Relaxed surfaces of ZnSnN2 (I-42d)

Miller indices refer to the conventional cell with roughly a = 4.8 Å, c = 9.5 Å. A slab's termination, or an adsorbate's site, needn't be the most stable one. Unless it was free, the lattice is the bulk crystal's, which may come from another functional.

A (110) slab (16 N, 8 Sn and 8 Zn atoms), relaxed in r2SCAN:
32
Lattice="5.8464 0 0 -1.9944 5.4957 0 0 0 26.0459" pbc="T T F"
N 2.944 2.103 7.082
N -0.98 4.767 7.171
Sn 2.808 0.155 7.317
Zn 4.664 2.856 7.382
Zn 1.939 2.726 8.744
N 0.018 2.057 8.818
N 1.931 4.75 8.815
Sn -1.99 5.49 8.817
N 2.923 2.026 10.483
Sn -0.976 2.735 10.52
N -0.997 4.804 10.522
Zn 0.937 5.472 10.524
N 0 2.031 12.198
Sn 1.952 2.718 12.174
N 1.935 4.791 12.171
Zn -1.975 5.476 12.184
N -0.997 4.779 13.848
N 2.933 2.043 13.875
Zn -0.978 2.728 13.862
Sn 0.955 5.466 13.872
N 0 2.056 15.524
Zn 1.935 2.724 15.522
Sn -1.973 5.482 15.526
N 1.926 4.774 15.562
N 2.928 2.003 17.231
Sn -0.993 2.742 17.229
N -0.979 4.804 17.228
Zn 0.942 5.474 17.302
Zn 5.661 0.108 18.664
Sn 1.81 2.903 18.729
N 0.017 2.019 18.875
N 1.947 4.85 18.964

A (111) slab (56 N, 28 Sn and 28 Zn atoms), relaxed in r2SCAN with the first 44 atoms held:
112
Lattice="10.6864 0 0 4.2147 12.7435 0 0 0 25.3838" pbc="T T F"
Sn 9.633 0.348 10.713
Zn 10.686 3.534 10.713
Sn 11.74 6.72 10.713
Zn 12.794 9.906 10.713
N 5.889 1.576 11.098
N 6.942 4.784 11.119
N 7.996 7.947 11.098
N 9.05 11.156 11.119
Sn 7.488 2.825 11.504
Zn 8.542 6.011 11.504
Sn 9.595 9.197 11.504
Zn 10.649 12.383 11.504
N 2.684 0.868 11.91
N 3.751 4.072 11.89
N 4.791 7.24 11.91
N 5.858 10.444 11.89
Sn 4.29 2.116 12.296
Zn 5.343 5.302 12.296
Sn 6.397 8.487 12.296
Zn 7.451 11.673 12.296
N 10.178 0.179 12.702
N 11.232 3.343 12.682
N 12.286 6.551 12.702
N 13.339 9.714 12.682
Zn 1.091 1.406 13.088
Sn 2.145 4.592 13.088
Zn 3.198 7.778 13.088
Sn 4.252 10.964 13.088
N 8.027 2.636 13.494
N 9.094 5.839 13.474
N 10.134 9.007 13.494
N 11.201 12.211 13.474
Zn 8.579 0.697 13.879
Sn 9.633 3.883 13.879
Zn 10.686 7.069 13.879
Sn 11.74 10.255 13.879
N 4.835 1.946 14.285
N 5.889 5.11 14.265
N 6.942 8.318 14.285
N 7.996 11.482 14.265
Zn 6.434 3.174 14.671
Sn 7.488 6.359 14.671
Zn 8.542 9.545 14.671
Sn 9.595 12.731 14.671
N 12.177 8.202 6.966
N 13.331 11.465 7.071
Sn 3.186 2.696 7.532
Sn 13.547 9.518 7.573
Zn 12.755 6.755 7.911
N 7.04 1.263 8.037
N 7.982 4.386 8.001
N 9.088 7.669 7.983
N 10.149 10.782 7.974
Zn 4.054 12.227 7.957
Zn 10.546 8.891 8.108
Sn 11.648 12.074 8.253
Zn 8.28 2.577 8.499
Sn 9.305 5.793 8.469
N 3.765 0.64 8.713
N 5.879 6.875 8.728
N 4.701 3.58 8.788
N 6.931 10.062 8.837
Zn 7.399 8.177 8.917
Sn 6.259 4.902 9.033
Sn 8.488 11.337 9.005
Zn 5.47 1.71 9.104
N 1.706 2.995 9.364
N 3.72 9.374 9.473
N 2.695 6.139 9.56
N 4.829 12.54 9.597
Sn 2.176 1.1 9.929
Sn 4.347 7.433 9.891
Zn 5.395 10.533 9.89
Zn 3.181 4.218 9.969
N 9.142 2.308 10.342
N 10.179 5.436 10.335
N 11.235 8.669 10.333
N 12.277 11.835 10.316
N 1.642 1.22 15.1
N 2.645 4.372 15.125
N 3.707 7.558 15.076
N 4.756 10.752 15.105
Zn 3.187 2.475 15.227
Sn 4.301 5.601 15.52
Zn 5.277 8.771 15.483
Sn 6.369 11.978 15.456
N 10.153 3.73 15.927
Zn 11.654 5.062 15.948
N 11.194 6.93 15.905
N 12.287 10.07 15.911
N 9.108 0.52 15.965
Zn 13.766 11.36 15.979
Sn 10.683 1.768 16.183
Sn 12.886 8.081 16.456
N 6.913 2.905 16.705
Zn 8.328 4.225 16.716
N 8.026 6.155 16.676
N 9.099 9.288 16.73
Zn 10.554 10.568 16.727
N 10.186 12.533 16.682
Sn 7.583 1.018 17.51
N 4.85 5.371 17.453
Zn 6.255 6.717 17.516
Sn 9.701 7.281 17.47
N 5.733 8.556 17.471
N 6.886 11.757 17.458
Zn 8.496 12.731 17.506
N 3.466 2.015 17.609
Sn 7.285 9.752 17.567
N 2.327 2.076 17.919
N 1.179 2.123 18.142
Sn 5.607 3.654 18.267

A (112) slab (16 N, 8 Sn and 8 Zn atoms), relaxed in r2SCAN with the first 16 atoms held:
32
Lattice="5.8464 0 0 0 6.7112 0 0 0 23.2192" pbc="T T F"
N 3.931 0.011 9.905
N 1.008 1.667 9.905
N 3.944 3.345 9.888
N 1.02 5.044 9.888
Zn 1.994 0 10.584
Zn 4.918 1.678 10.584
Sn 1.994 3.356 10.584
Sn 4.918 5.033 10.584
N 4.941 1.688 12.636
N 2.018 6.701 12.636
N 2.005 3.366 12.653
N 4.929 5.023 12.653
Sn 0.068 0 13.331
Sn 2.992 1.678 13.331
Zn 0.068 3.356 13.331
Zn 2.992 5.033 13.331
N 2.974 1.718 7.265
N 0.051 6.671 7.265
N 5.84 3.413 7.452
N 2.917 4.976 7.452
Sn 3.933 0.003 7.763
Sn 1.01 1.674 7.763
Zn 3.933 3.356 7.755
Zn 1.01 5.033 7.755
N 0.043 0.016 15.428
N 2.966 1.662 15.428
N 0.031 3.396 15.4
N 2.954 4.993 15.4
Zn 0.997 1.733 15.713
Zn 3.92 6.656 15.713
Sn 3.958 3.341 16.332
Sn 1.035 5.048 16.332

A (102) slab (28 N, 14 Sn and 14 Zn atoms), relaxed in r2SCAN:
56
Lattice="4.7455 0 0 0 13.4819 0 0 0 24.4124" pbc="T T F"
N 1.26 6.727 7.126
N 1.148 10.053 7.07
N 1.206 13.437 7.106
N 1.264 3.366 7.171
Zn 2.114 8.417 7.329
Sn 2.208 11.678 7.292
Sn 2.239 1.638 7.37
Zn 2.171 5.098 7.391
Sn 0.023 6.77 8.721
Sn 0.024 3.403 8.834
N 3.577 5.059 8.832
N 3.572 8.462 8.8
Zn 0.019 10.092 8.777
N 3.617 11.803 8.818
N 3.65 1.652 8.85
Zn 0.019 13.446 8.851
N 1.238 0.016 10.505
N 1.243 3.376 10.524
Zn 2.387 5.109 10.518
N 1.177 6.746 10.515
Sn 2.394 8.419 10.513
N 1.194 10.121 10.514
Sn 2.413 11.78 10.542
Zn 2.4 1.7 10.565
Sn 0.045 0.015 12.206
N 3.599 1.715 12.206
Sn 0.045 3.415 12.207
N 3.597 5.097 12.185
Zn 0.036 6.793 12.19
N 3.589 8.456 12.206
Zn 0.036 10.118 12.222
N 3.597 11.814 12.228
Zn 2.4 1.729 13.848
N 1.243 0.053 13.888
N 1.238 3.414 13.908
Sn 2.413 5.132 13.87
N 1.194 6.79 13.898
Sn 2.394 8.493 13.899
N 1.177 10.165 13.897
Zn 2.387 11.803 13.894
Sn 0.024 0.027 15.579
N 3.65 1.778 15.562
Zn 0.019 3.465 15.562
N 3.617 5.109 15.594
Zn 0.019 6.82 15.636
N 3.572 8.45 15.613
N 3.577 11.852 15.58
Sn 0.023 10.142 15.691
Sn 2.239 1.792 17.042
Zn 2.171 11.813 17.022
Sn 2.208 5.234 17.121
Zn 2.114 8.495 17.083
N 1.264 0.063 17.241
N 1.206 3.474 17.307
N 1.148 6.858 17.343
N 1.26 10.184 17.286
